Relaxed structures from a DFT study of interstitial H in amorphous In-Ga-Zn oxide (In:Ga:Zn = 1:3:6)

They can include metastable forms and reference structures, such as a clean host or a free molecule. Learned potentials proposed many of the starting structures, and made any amorphous part.

A periodic cell (Ga21HIn7O84Zn42, charge +1), relaxed in r2SCAN:
155
Lattice="12.3828 0 0 0 12.3828 0 0 0 12.3828" pbc="T T T"
Zn 0.242 3.846 0.11
O 5.889 9.962 0.096
O 10.664 3.858 0.241
O 0.262 1.964 0.354
O 3.776 2.934 0.553
O 2.955 5.484 0.597
O 0.753 7.554 0.55
Ga 1.103 9.369 0.725
O 11.688 9.891 0.67
Ga 5.133 1.739 0.759
O 6.93 2.17 0.82
Zn 10.434 8.454 0.815
Ga 7.702 10.182 0.786
Zn 11.268 11.769 0.91
O 9.961 6.654 0.963
Ga 5.599 8.416 0.985
O 2.44 0.078 1.139
O 9.957 0.739 1.275
Zn 7.445 3.939 1.345
Zn 4.598 5.972 1.372
Zn 8.048 0.645 1.475
Ga 1.158 1.254 1.739
O 7.282 8.299 1.755
O 0.339 4.914 1.939
Zn 2.366 4.177 1.971
Zn 8.347 6.486 2.047
Zn 10.808 4.3 2.115
Ga 0.359 6.736 2.148
O 6.192 5.234 2.163
O 1.975 9.729 2.238
O 7.781 11.235 2.27
O 4.679 7.695 2.423
O 12.321 0.059 2.49
Zn 3.718 12.065 2.52
O 4.854 1.301 2.561
O 8.892 4.477 2.572
O 1.823 2.543 2.951
O 11.431 7.725 3.079
O 4.668 10.493 3.088
Zn 10.621 0.896 3.194
Zn 3.151 8.564 3.272
Zn 1.117 11.128 3.313
O 1.658 7.131 3.442
O 8.416 1.599 3.493
O 3.588 4.623 3.517
Zn 6.49 1.627 3.64
O 10.983 2.893 3.595
Zn 6.534 10.818 3.625
Zn 6.49 7.812 3.681
Zn 3.703 2.428 3.77
Ga 5.443 4.842 3.788
Ga 9.146 3.233 3.948
H 4.187 10.435 3.936
O 8.356 7.026 3.96
O 2.569 12.11 4.111
Ga 10.123 7.413 4.33
Zn 0.414 3.011 4.38
Zn 0.47 8.37 4.438
O 5.668 3.183 4.483
Zn 2.249 5.663 4.51
O 0.247 10.215 4.724
O 10.181 12.12 4.708
O 6.52 0.036 4.77
O 6.615 9.322 4.9
O 5.985 6.152 4.969
O 3.29 9.076 5.172
Zn 8.374 12.344 5.194
Ga 10.99 10.64 5.328
O 10.315 5.915 5.362
O 10.024 8.979 5.37
O 8.412 3.773 5.475
Ga 2.175 0.646 5.594
O 0.55 1.479 5.566
O 1.085 4.469 5.587
O 3.759 1.66 5.656
In 8.059 5.81 5.799
Zn 5.001 9.463 5.994
Zn 8.188 9.289 6.079
Zn 5.258 0.354 6.171
O 2.896 6.326 6.23
Zn 5.038 3.062 6.327
O 0.299 7.726 6.303
Zn 4.806 6.309 6.494
In 11.885 5.617 6.698
In 2.304 8.252 6.831
O 8.435 11.143 6.806
Zn 8.008 2.909 7.141
O 7.86 7.589 7.094
O 5.232 11.057 7.145
O 6.311 1.827 7.191
Zn 12.184 2.056 7.191
Ga 2.376 4.678 7.187
Zn 11.084 8.557 7.228
O 11.3 10.514 7.187
O 2.197 12.337 7.348
O 4.322 4.494 7.362
O 4.876 8.039 7.404
O 7.474 4.851 7.704
O 11.363 3.703 7.808
Zn 0.651 11.166 7.753
O 9.293 1.658 7.94
Zn 10.006 12.027 7.934
O 10.615 6.815 8.018
O 1.797 3.011 8.095
Zn 7.011 11.044 8.111
O 1.131 5.664 8.184
Ga 6.49 7.956 8.303
O 2.116 9.773 8.281
O 11.944 0.445 8.385
Zn 3.752 11.229 8.364
Ga 2.516 1.415 8.556
Zn 8.9 5.928 8.634
O 4.2 0.894 8.83
Zn 5.774 4.615 8.868
Ga 5.888 1.503 8.986
Ga 10.098 2.792 9.137
O 7.109 9.411 9.231
In 0.389 4.2 9.452
O 5.999 6.627 9.52
O 9.325 11.269 9.604
O 6.693 12.328 9.64
Zn 11.521 7.225 9.672
O 9.35 4.345 9.801
O 11.148 9.043 9.791
O 6.309 3.01 9.854
In 9.025 9.233 10.147
Zn 2.687 9.292 10.125
O 1.779 0.808 10.161
Ga 12.318 0.856 10.178
O 11.633 2.564 10.227
O 4.291 4.859 10.337
O 8.823 7.072 10.341
O 4.105 10.757 10.304
O 2.803 7.446 10.533
Ga 8.428 0.115 10.571
Ga 4.422 6.668 10.553
O 9.111 1.786 10.814
O 11.953 5.816 10.781
Zn 7.848 3.311 10.913
Zn 11.905 10.292 10.955
O 1.592 4.261 11.166
Zn 7.149 6.517 11.213
Ga 5.766 11.387 11.202
O 11.563 12.108 11.347
O 1.561 10.197 11.482
In 9.911 5.495 11.58
Zn 1.497 6.354 11.587
In 2.818 12.044 11.553
Ga 3.356 4.113 11.666
O 4.781 0.382 11.956
O 7.527 11.815 12.018
O 7.82 4.907 12.053
O 5.431 7.025 12.119
O 9.069 9.453 12.218
Zn 10.581 1.944 12.265

A periodic cell (Ga21HIn7O84Zn42, charge +1), relaxed in HSE06:
155
Lattice="12.3828 0 0 0 12.3828 0 0 0 12.3828" pbc="T T T"
Zn 0.236 3.841 0.094
O 5.895 9.955 0.084
O 10.663 3.858 0.235
O 0.258 1.963 0.355
O 3.771 2.933 0.543
O 2.962 5.481 0.588
O 0.76 7.553 0.558
Ga 1.1 9.365 0.73
O 11.69 9.892 0.679
Ga 5.118 1.737 0.773
Zn 10.417 8.466 0.8
Ga 7.693 10.198 0.776
O 6.907 2.164 0.862
O 9.957 6.664 0.939
Zn 11.281 11.783 0.911
Ga 5.617 8.413 0.978
O 2.428 0.077 1.135
O 9.955 0.741 1.279
Zn 7.436 3.944 1.331
Zn 4.599 5.987 1.368
Zn 8.051 0.649 1.485
Ga 1.158 1.259 1.737
O 7.287 8.295 1.757
O 0.345 4.91 1.926
Zn 2.373 4.181 1.973
Zn 10.816 4.277 2.11
Zn 8.37 6.481 2.05
Ga 0.369 6.726 2.146
O 6.178 5.223 2.162
O 1.961 9.73 2.242
O 7.76 11.235 2.262
O 4.681 7.708 2.405
O 12.321 0.071 2.489
Zn 3.696 12.069 2.533
O 4.836 1.297 2.568
O 8.896 4.472 2.561
O 1.819 2.543 2.95
O 11.428 7.681 3.088
O 4.647 10.497 3.1
Zn 10.616 0.898 3.198
Zn 3.156 8.575 3.264
Zn 1.104 11.132 3.32
O 1.664 7.128 3.436
O 8.411 1.607 3.503
O 3.583 4.631 3.521
Zn 6.481 1.63 3.647
O 10.977 2.898 3.603
Zn 6.514 10.82 3.619
Zn 6.501 7.807 3.674
Zn 3.7 2.431 3.774
Ga 5.438 4.839 3.784
Ga 9.14 3.239 3.942
H 4.171 10.442 3.946
O 8.364 7.011 3.964
O 2.55 12.111 4.124
Ga 10.125 7.396 4.341
Zn 0.417 3.01 4.384
Zn 0.46 8.36 4.42
O 5.654 3.186 4.482
Zn 2.255 5.676 4.524
O 0.226 10.201 4.708
O 10.175 12.105 4.699
O 6.521 0.033 4.766
O 6.614 9.319 4.888
O 5.986 6.141 4.965
O 3.295 9.072 5.175
Zn 8.373 12.344 5.2
Ga 10.984 10.634 5.325
O 10.314 5.917 5.39
O 10.026 8.97 5.365
O 8.406 3.783 5.464
Ga 2.176 0.652 5.602
O 0.561 1.493 5.58
O 1.087 4.478 5.597
O 3.76 1.65 5.655
In 8.054 5.808 5.798
Zn 5.01 9.457 6.001
Zn 8.185 9.283 6.063
Zn 5.271 0.35 6.173
O 2.89 6.338 6.249
Zn 5.028 3.054 6.327
O 0.307 7.719 6.289
Zn 4.8 6.312 6.486
In 11.89 5.615 6.706
In 2.294 8.263 6.811
O 8.434 11.135 6.804
Zn 8.011 2.919 7.136
O 7.869 7.58 7.081
O 6.311 1.83 7.192
Zn 12.207 2.06 7.215
Ga 2.37 4.682 7.191
Zn 11.086 8.546 7.192
O 11.306 10.511 7.178
O 5.236 11.057 7.151
O 4.31 4.492 7.354
O 4.907 8.032 7.399
O 2.198 12.344 7.355
O 7.484 4.86 7.699
O 11.376 3.712 7.815
Zn 0.654 11.167 7.755
O 9.306 1.674 7.935
Zn 10.01 12.019 7.942
O 10.63 6.819 8.016
O 1.795 3.007 8.107
Zn 7.019 11.036 8.124
O 1.126 5.656 8.185
Ga 6.51 7.94 8.299
O 2.118 9.76 8.271
O 11.951 0.441 8.397
Zn 3.759 11.24 8.368
Ga 2.512 1.414 8.57
Zn 8.915 5.928 8.633
O 4.197 0.908 8.832
Zn 5.765 4.615 8.862
Ga 5.886 1.504 8.982
Ga 10.116 2.797 9.129
O 7.134 9.391 9.219
In 0.388 4.211 9.456
O 6.004 6.622 9.52
O 9.301 11.271 9.602
O 6.683 12.333 9.645
Zn 11.503 7.231 9.675
O 6.314 3.011 9.837
O 9.367 4.344 9.798
O 11.133 9.046 9.828
Zn 2.687 9.295 10.122
O 1.781 0.795 10.17
Ga 12.324 0.859 10.186
O 11.645 2.566 10.216
In 9.026 9.237 10.152
O 4.295 4.861 10.347
O 8.837 7.071 10.34
O 4.098 10.769 10.311
O 2.825 7.451 10.537
Ga 8.418 0.119 10.57
Ga 4.434 6.664 10.559
O 9.11 1.783 10.81
O 11.949 5.818 10.779
Zn 7.863 3.323 10.874
Zn 11.909 10.292 10.981
O 1.592 4.268 11.16
Zn 7.16 6.511 11.205
Ga 5.757 11.399 11.211
O 11.56 12.113 11.345
O 1.566 10.192 11.493
In 9.917 5.49 11.58
Zn 1.513 6.361 11.59
In 2.815 12.04 11.562
Ga 3.352 4.115 11.665
O 4.768 0.375 11.976
O 7.832 4.899 12.04
O 7.516 11.821 12.011
O 5.444 7.027 12.114
O 9.054 9.464 12.213
Zn 10.572 1.942 12.264

A periodic cell (Ga21HIn7O84Zn42, charge -1), relaxed in r2SCAN:
155
Lattice="12.3828 0 0 0 12.3828 0 0 0 12.3828" pbc="T T T"
Zn 0.232 3.882 0.172
O 0.271 1.987 0.333
O 10.652 3.878 0.257
O 3.786 2.885 0.516
O 0.664 7.559 0.63
O 2.978 5.451 0.698
O 11.706 9.916 0.696
Ga 5.078 1.648 0.802
Ga 1.115 9.36 0.754
Ga 7.742 10.077 0.771
O 9.768 6.633 0.926
Zn 11.245 11.778 0.911
Zn 10.474 8.411 0.98
O 2.457 0.042 1.117
O 6.86 2.095 1.11
Ga 5.446 8.712 1.243
Zn 8.048 0.524 1.337
O 9.948 0.771 1.28
Zn 7.477 3.908 1.291
Zn 4.662 6.048 1.353
Ga 1.189 1.239 1.687
O 7.217 8.373 1.818
Zn 2.35 4.189 2.027
O 0.297 4.963 1.992
Zn 10.761 4.351 2.14
O 6.252 5.234 2.136
Zn 8.212 6.5 2.066
O 7.8 11.183 2.231
Ga 0.324 6.801 2.277
O 1.989 9.726 2.273
O 12.322 0.093 2.467
O 4.796 10.163 2.459
Zn 3.736 11.776 2.488
O 4.75 1.139 2.564
O 8.857 4.414 2.612
O 4.684 7.572 2.598
O 1.812 2.527 2.92
O 11.262 7.802 2.889
Zn 10.603 0.898 3.201
Zn 1.069 11.144 3.286
Zn 3.349 8.802 3.352
Zn 6.501 1.546 3.471
O 1.614 7.141 3.535
Zn 6.401 10.726 3.476
O 10.981 2.891 3.591
O 3.626 4.516 3.554
O 8.449 1.542 3.678
Zn 3.703 2.352 3.723
Ga 5.488 4.777 3.742
Zn 6.454 7.747 3.748
Ga 9.149 3.205 4.005
O 8.372 7.041 3.981
O 2.616 12.002 4.091
Zn 0.407 3.009 4.349
Ga 10.163 7.467 4.296
O 5.769 3.115 4.419
Zn 2.295 5.645 4.479
O 6.435 12.316 4.622
O 0.224 10.212 4.686
O 10.174 12.056 4.655
Zn 1.02 8.525 4.762
O 6.53 9.327 4.876
O 6.048 6.043 4.964
Zn 8.327 12.326 5.072
O 10.411 5.964 5.311
O 3.065 8.975 5.33
Ga 10.981 10.604 5.314
O 10.008 8.971 5.401
Ga 2.196 0.6 5.537
O 0.578 1.459 5.513
O 3.767 1.643 5.607
O 8.55 3.811 5.57
O 1.084 4.442 5.568
In 8.117 5.83 5.8
Zn 4.868 9.479 5.93
Zn 8.138 9.298 6.029
Zn 5.257 0.309 6.07
Zn 5.08 3.036 6.25
O 2.963 6.2 6.19
Zn 4.861 6.217 6.486
O 0.394 7.755 6.468
In 11.932 5.644 6.689
O 8.385 11.177 6.738
O 6.315 1.771 7.143
Ga 2.404 4.615 7.15
O 7.969 7.581 7.109
O 5.172 11.052 7.114
Zn 12.29 2.074 7.166
Zn 7.964 2.93 7.168
In 2.402 8.025 7.233
O 5.089 7.992 7.212
O 11.277 10.54 7.178
Zn 11.11 8.568 7.251
O 2.182 12.37 7.303
O 4.353 4.393 7.383
O 7.423 4.883 7.727
O 11.403 3.695 7.793
Zn 0.628 11.184 7.796
Zn 9.975 12.04 7.878
O 9.248 1.667 7.976
O 10.641 6.801 8.031
O 1.79 2.982 8.092
Zn 6.97 11.048 8.052
O 1.171 5.611 8.168
Ga 6.552 7.943 8.291
O 11.936 0.484 8.37
O 2.044 9.936 8.396
Zn 3.7 11.198 8.361
Ga 2.513 1.385 8.544
Zn 8.881 5.977 8.623
H 3.088 7.537 8.783
O 4.187 0.869 8.858
Ga 5.87 1.489 8.94
Zn 5.71 4.685 8.923
Ga 10.151 2.822 9.07
O 7.159 9.432 9.171
In 0.412 4.217 9.484
O 5.975 6.719 9.588
O 9.342 11.286 9.571
O 6.7 12.327 9.605
Zn 11.494 7.237 9.708
O 6.256 3.011 9.811
O 9.376 4.364 9.75
O 11.153 9.06 9.789
Zn 2.635 9.252 10.138
O 1.77 0.798 10.158
Ga 12.309 0.86 10.173
O 11.635 2.579 10.226
In 9.033 9.259 10.168
O 8.789 7.085 10.343
O 4.12 10.729 10.301
O 4.281 4.982 10.412
Ga 8.441 0.144 10.517
Zn 7.858 3.367 10.745
Ga 4.426 6.805 10.688
O 9.086 1.82 10.831
O 11.936 5.818 10.799
Zn 11.905 10.287 11.004
O 2.846 7.601 11.068
O 1.596 4.303 11.22
Ga 5.803 11.342 11.17
Zn 7.127 6.629 11.334
O 11.525 12.126 11.338
O 1.541 10.211 11.515
In 2.843 12.01 11.525
In 9.87 5.494 11.572
Ga 3.376 4.149 11.714
Zn 1.489 6.354 11.737
O 4.82 0.33 11.947
O 7.762 4.867 11.986
O 7.59 11.826 11.984
O 9.165 9.423 12.24
Zn 10.575 1.967 12.255
O 5.448 7.152 12.253
O 6.052 9.838 12.261

A periodic cell (Ga21HIn7O84Zn42, charge -1), relaxed in HSE06:
155
Lattice="12.3828 0 0 0 12.3828 0 0 0 12.3828" pbc="T T T"
Zn 0.223 3.883 0.14
O 0.272 1.992 0.333
O 10.647 3.873 0.252
O 3.788 2.89 0.511
O 0.686 7.56 0.631
O 2.996 5.452 0.683
O 11.707 9.912 0.706
Ga 5.066 1.649 0.817
Ga 1.112 9.36 0.764
Ga 7.73 10.081 0.774
O 9.726 6.652 0.879
Zn 11.26 11.787 0.911
Zn 10.453 8.418 0.978
O 2.449 0.047 1.114
O 6.845 2.09 1.147
Zn 8.051 0.522 1.326
O 9.948 0.771 1.284
Zn 7.473 3.906 1.29
Zn 4.674 6.063 1.349
Ga 5.452 8.726 1.253
Ga 1.189 1.249 1.686
O 7.214 8.389 1.828
Zn 2.355 4.198 2.022
O 0.306 4.959 1.967
Zn 10.779 4.305 2.137
O 6.254 5.233 2.144
Zn 8.227 6.482 2.076
O 7.792 11.188 2.224
Ga 0.321 6.791 2.265
O 1.988 9.733 2.274
O 12.325 0.106 2.464
O 4.791 10.173 2.462
Zn 3.718 11.784 2.5
O 4.737 1.138 2.571
O 8.87 4.406 2.602
O 4.683 7.585 2.589
O 1.813 2.531 2.917
O 11.233 7.751 2.867
Zn 10.594 0.897 3.205
Zn 3.356 8.821 3.349
Zn 1.059 11.15 3.291
Zn 6.498 1.555 3.479
O 3.623 4.533 3.545
O 1.594 7.129 3.529
Zn 6.4 10.729 3.475
O 10.98 2.893 3.604
O 8.451 1.554 3.697
Zn 3.705 2.362 3.723
Ga 5.481 4.784 3.742
Zn 6.46 7.75 3.744
Ga 9.149 3.213 4.006
O 8.373 7.027 3.985
O 2.602 11.994 4.111
Ga 10.162 7.453 4.298
Zn 0.414 3.005 4.354
O 5.747 3.122 4.415
Zn 2.292 5.651 4.487
O 0.18 10.175 4.632
O 6.437 12.32 4.619
O 10.169 12.047 4.654
Zn 1.025 8.519 4.756
O 6.522 9.326 4.874
O 6.043 6.042 4.965
Zn 8.327 12.334 5.081
O 10.412 5.969 5.328
O 3.067 8.965 5.335
Ga 10.971 10.596 5.306
O 10.004 8.963 5.391
Ga 2.199 0.61 5.545
O 0.587 1.469 5.524
O 3.768 1.638 5.602
O 8.537 3.827 5.559
O 1.08 4.446 5.575
In 8.106 5.832 5.801
Zn 8.134 9.293 6.021
Zn 4.874 9.47 5.955
Zn 5.268 0.306 6.071
O 2.956 6.199 6.195
Zn 5.071 3.029 6.252
Zn 4.85 6.228 6.482
O 0.399 7.749 6.459
In 11.932 5.639 6.691
O 8.381 11.17 6.739
O 6.316 1.776 7.143
O 7.969 7.573 7.098
O 5.173 11.055 7.122
Zn 12.301 2.07 7.183
Zn 7.971 2.938 7.164
Ga 2.398 4.619 7.153
In 2.387 8.03 7.222
O 5.103 7.986 7.23
Zn 11.113 8.557 7.219
O 11.288 10.536 7.161
O 2.18 0.005 7.308
O 4.345 4.396 7.378
O 7.433 4.891 7.722
O 11.411 3.698 7.798
Zn 0.632 11.19 7.801
Zn 9.976 12.025 7.885
O 9.26 1.681 7.973
O 10.65 6.801 8.023
O 1.795 2.986 8.104
Zn 6.975 11.037 8.066
O 1.159 5.601 8.163
Ga 6.569 7.927 8.296
O 11.941 0.48 8.384
O 2.05 9.948 8.397
Zn 3.7 11.211 8.367
Ga 2.511 1.389 8.556
Zn 8.893 5.971 8.624
H 3.044 7.526 8.755
O 4.186 0.884 8.854
Ga 5.871 1.486 8.934
Zn 5.706 4.676 8.917
Ga 10.167 2.824 9.065
O 7.184 9.413 9.165
In 0.41 4.227 9.484
O 5.986 6.71 9.591
O 9.326 11.283 9.573
O 6.694 12.329 9.609
Zn 11.473 7.232 9.707
O 6.269 3.005 9.793
O 9.386 4.356 9.751
O 11.142 9.057 9.821
Zn 2.643 9.269 10.141
O 1.775 0.791 10.167
Ga 12.317 0.863 10.181
O 11.648 2.581 10.217
In 9.037 9.258 10.178
O 8.803 7.082 10.337
O 4.117 10.751 10.315
O 4.301 4.975 10.426
Ga 8.432 0.142 10.516
Zn 7.868 3.359 10.728
Ga 4.454 6.792 10.702
O 9.088 1.808 10.831
O 11.924 5.81 10.796
O 2.872 7.593 11.02
Zn 11.91 10.282 11.026
O 1.603 4.316 11.208
Ga 5.795 11.358 11.187
Zn 7.146 6.615 11.333
O 11.534 12.127 11.338
O 1.549 10.208 11.531
In 2.84 12.012 11.535
In 9.87 5.48 11.569
Ga 3.375 4.147 11.71
Zn 1.524 6.365 11.74
O 4.808 0.339 11.959
O 7.767 4.848 11.979
O 7.577 11.835 11.98
O 9.152 9.443 12.239
Zn 10.573 1.961 12.254
O 5.467 7.16 12.254
O 6.043 9.851 12.27

A periodic cell (Ga21HIn7O84Zn42, charge -1), relaxed in r2SCAN:
155
Lattice="12.3828 0 0 0 12.3828 0 0 0 12.3828" pbc="T T T"
Zn 0.259 3.849 0.15
O 10.672 3.867 0.245
O 0.248 1.955 0.336
H 3.389 9.008 0.341
O 3.758 2.869 0.523
O 3.034 5.486 0.635
O 0.796 7.582 0.566
O 11.762 9.913 0.696
Ga 5.074 1.658 0.84
Ga 1.212 9.399 0.761
Zn 10.541 8.438 0.852
Ga 7.683 9.752 0.911
Zn 11.237 11.767 0.922
O 10.085 6.615 1.002
Ga 4.811 8.997 1.048
O 2.393 0.007 1.134
O 6.868 2.055 1.181
Zn 8.018 0.372 1.292
O 9.908 0.74 1.279
Zn 7.436 3.904 1.317
Zn 4.731 6.162 1.29
Ga 1.158 1.24 1.716
O 7.355 8.09 1.722
O 0.362 4.946 1.944
Zn 2.419 4.211 2.001
Zn 10.815 4.358 2.117
O 6.143 5.142 2.124
Zn 8.421 6.466 2.069
Ga 0.407 6.773 2.178
O 7.784 11.042 2.221
O 1.808 9.702 2.424
O 12.274 0.109 2.498
O 4.684 7.707 2.494
O 4.715 10.293 2.491
O 4.724 1.186 2.6
O 8.882 4.462 2.573
Zn 3.674 11.872 2.551
O 1.802 2.546 2.915
O 11.466 7.783 3.095
Zn 10.546 0.922 3.198
Zn 6.531 1.603 3.448
Zn 3.255 8.76 3.38
Zn 1.005 11.191 3.385
O 1.69 7.137 3.478
Zn 6.472 7.814 3.521
Zn 6.338 10.763 3.468
O 10.999 2.938 3.591
O 3.565 4.528 3.614
O 8.488 1.577 3.697
Zn 3.673 2.367 3.773
Ga 5.426 4.792 3.754
Ga 9.168 3.26 3.99
O 8.386 7.037 4.004
O 2.543 12.109 4.109
Ga 10.163 7.425 4.342
Zn 0.43 3.008 4.365
O 5.732 3.125 4.425
Zn 0.575 8.439 4.447
Zn 2.261 5.674 4.526
O 6.453 12.355 4.597
O 10.179 12.072 4.678
O 6.542 9.303 4.815
O 5.984 6.093 4.947
O 0.265 10.256 4.858
Zn 8.33 12.345 5.079
O 3.202 9.115 5.273
O 10.372 5.921 5.356
O 10.01 8.975 5.401
Ga 10.966 10.63 5.37
O 8.471 3.834 5.52
Ga 2.19 0.624 5.612
O 0.578 1.487 5.574
O 1.102 4.456 5.605
O 3.765 1.647 5.667
In 8.041 5.849 5.796
Zn 4.959 9.503 5.936
Zn 8.121 9.302 5.979
Zn 5.293 0.34 6.063
Zn 5.077 3.063 6.257
O 2.903 6.324 6.257
O 0.302 7.741 6.327
Zn 4.817 6.326 6.455
In 11.905 5.633 6.713
O 8.402 11.17 6.723
In 2.302 8.223 6.927
O 6.325 1.805 7.14
Zn 8.004 2.93 7.139
O 7.846 7.62 7.077
O 5.229 11.084 7.114
Zn 12.248 2.079 7.21
Ga 2.395 4.659 7.18
Zn 11.065 8.556 7.233
O 11.266 10.521 7.236
O 4.336 4.463 7.328
O 4.878 8.06 7.374
O 2.2 12.326 7.367
O 7.471 4.874 7.715
O 11.39 3.715 7.816
Zn 0.644 11.149 7.772
Zn 9.993 12.053 7.895
O 9.288 1.68 7.957
O 10.605 6.825 8.044
O 1.799 3.001 8.115
Zn 7.024 11.052 8.071
O 1.154 5.654 8.184
Ga 6.477 7.97 8.303
O 2.108 9.779 8.335
O 11.958 0.464 8.391
Zn 3.775 11.223 8.37
Ga 2.512 1.401 8.578
Zn 8.86 5.985 8.658
O 4.193 0.903 8.879
Ga 5.889 1.503 8.934
Zn 5.755 4.651 8.859
Ga 10.135 2.823 9.119
O 7.127 9.431 9.203
In 0.417 4.225 9.487
O 6.005 6.633 9.504
O 9.308 11.295 9.555
O 6.698 12.34 9.583
Zn 11.509 7.254 9.698
O 6.322 3.015 9.799
O 9.389 4.389 9.78
O 11.131 9.064 9.83
O 1.773 0.798 10.183
Ga 12.31 0.858 10.2
O 11.653 2.58 10.223
Zn 2.727 9.279 10.188
In 9.012 9.278 10.188
O 4.287 4.856 10.33
O 4.134 10.749 10.301
O 8.784 7.094 10.397
O 2.777 7.396 10.413
Ga 8.433 0.179 10.499
Ga 4.437 6.68 10.566
O 9.108 1.851 10.8
Zn 7.874 3.422 10.784
O 11.958 5.835 10.784
Zn 11.923 10.292 11.008
O 1.61 4.291 11.211
Ga 5.856 11.354 11.222
O 11.499 12.12 11.344
Zn 7.115 6.669 11.38
O 1.547 10.224 11.474
In 2.857 12.033 11.549
In 9.915 5.516 11.592
Zn 1.551 6.375 11.621
Ga 3.394 4.133 11.701
O 7.576 11.87 11.943
O 4.82 0.317 11.997
O 7.816 4.913 12.05
O 5.379 7.131 12.091
Zn 10.553 1.955 12.284
O 9.158 9.438 12.255
O 6.057 9.829 12.319

A periodic cell (Ga21HIn7O84Zn42, charge -1), relaxed in HSE06:
155
Lattice="12.3828 0 0 0 12.3828 0 0 0 12.3828" pbc="T T T"
Zn 0.253 3.847 0.137
O 10.671 3.861 0.244
O 0.247 1.956 0.339
H 3.39 9.013 0.317
O 3.766 2.887 0.522
O 3.049 5.495 0.623
O 0.799 7.579 0.574
O 11.75 9.907 0.698
Zn 10.513 8.444 0.819
Ga 1.194 9.394 0.762
Ga 5.063 1.662 0.85
Ga 7.669 9.741 0.917
Zn 11.25 11.777 0.922
O 10.085 6.619 0.977
O 2.386 0.021 1.13
Ga 4.781 9.062 1.075
O 6.853 2.053 1.205
Zn 8.02 0.368 1.282
O 9.907 0.739 1.28
Zn 7.424 3.91 1.32
Zn 4.75 6.202 1.267
Ga 1.155 1.249 1.72
O 7.383 8.091 1.742
O 0.37 4.943 1.934
Zn 2.435 4.221 1.998
Zn 10.822 4.331 2.114
O 6.126 5.144 2.123
Zn 8.449 6.466 2.075
Ga 0.406 6.763 2.176
O 7.778 11.039 2.209
O 1.815 9.712 2.406
O 12.276 0.114 2.496
O 4.685 7.742 2.478
O 4.707 10.33 2.501
O 4.71 1.195 2.604
O 8.887 4.455 2.568
Zn 3.65 11.896 2.569
O 1.801 2.55 2.915
O 11.46 7.734 3.112
Zn 10.539 0.92 3.2
Zn 3.23 8.747 3.383
Zn 0.999 11.186 3.387
Zn 6.529 1.615 3.452
O 1.686 7.134 3.475
Zn 6.48 7.818 3.516
Zn 6.343 10.775 3.467
O 10.998 2.94 3.599
O 3.557 4.544 3.618
O 8.493 1.584 3.708
Ga 5.415 4.8 3.748
Zn 3.674 2.381 3.776
Ga 9.169 3.264 3.988
O 8.394 7.015 4.015
O 2.523 12.105 4.13
Zn 0.435 3.01 4.371
O 5.715 3.136 4.418
Ga 10.161 7.401 4.363
Zn 0.542 8.414 4.444
Zn 2.26 5.685 4.547
O 6.456 12.365 4.595
O 10.175 12.058 4.673
O 6.542 9.308 4.805
O 0.239 10.233 4.832
O 5.977 6.09 4.944
Zn 8.331 12.353 5.086
O 3.211 9.104 5.276
O 10.378 5.913 5.385
O 10.013 8.964 5.4
Ga 10.957 10.622 5.366
O 8.46 3.84 5.507
Ga 2.189 0.635 5.622
O 0.586 1.504 5.59
O 1.103 4.465 5.62
O 3.764 1.644 5.664
In 8.027 5.841 5.795
Zn 4.967 9.499 5.943
Zn 8.121 9.294 5.968
Zn 5.301 0.341 6.065
Zn 5.071 3.058 6.254
O 2.893 6.337 6.281
O 0.309 7.735 6.329
Zn 4.807 6.332 6.451
In 11.909 5.627 6.728
O 8.4 11.161 6.721
In 2.293 8.238 6.912
O 6.327 1.812 7.139
Zn 8.015 2.933 7.134
O 7.85 7.608 7.059
O 5.231 11.086 7.116
Zn 12.257 2.078 7.232
Ga 2.389 4.662 7.191
Zn 11.069 8.548 7.214
O 11.274 10.52 7.226
O 4.326 4.465 7.316
O 4.902 8.059 7.368
O 2.2 12.338 7.375
O 7.485 4.875 7.707
O 11.402 3.72 7.829
Zn 0.649 11.154 7.776
O 9.308 1.69 7.95
Zn 9.995 12.041 7.903
O 10.617 6.826 8.043
O 1.804 3.002 8.132
Zn 7.027 11.043 8.079
O 1.147 5.645 8.192
Ga 6.494 7.952 8.291
O 2.111 9.771 8.327
O 11.968 0.459 8.407
Zn 3.783 11.238 8.376
Ga 2.511 1.403 8.591
Zn 8.878 5.971 8.656
Zn 5.751 4.642 8.848
O 4.195 0.916 8.869
Ga 5.89 1.502 8.928
Ga 10.149 2.819 9.121
O 7.149 9.407 9.187
In 0.417 4.232 9.496
O 6.007 6.616 9.479
O 9.293 11.289 9.555
O 6.693 12.342 9.581
Zn 11.492 7.248 9.704
O 6.329 3.011 9.784
O 9.399 4.377 9.781
O 11.117 9.059 9.856
O 1.781 0.788 10.192
Ga 12.322 0.861 10.21
O 11.667 2.579 10.218
Zn 2.728 9.283 10.187
In 9.01 9.271 10.185
O 4.282 4.851 10.323
O 4.128 10.765 10.311
O 8.801 7.083 10.39
O 2.797 7.401 10.416
Ga 8.423 0.174 10.493
Ga 4.45 6.671 10.554
O 9.114 1.837 10.79
Zn 7.884 3.41 10.769
O 11.95 5.826 10.786
Zn 11.921 10.291 11.02
O 1.613 4.297 11.212
Ga 5.843 11.371 11.239
Zn 7.126 6.634 11.35
O 11.508 12.122 11.344
O 1.547 10.22 11.483
In 9.918 5.5 11.592
Zn 1.58 6.382 11.632
In 2.85 12.028 11.561
Ga 3.395 4.14 11.698
O 7.558 11.888 11.934
O 4.803 0.327 12.005
O 7.829 4.891 12.043
O 5.405 7.114 12.056
O 9.127 9.441 12.24
Zn 10.552 1.949 12.283
O 6.043 9.844 12.336
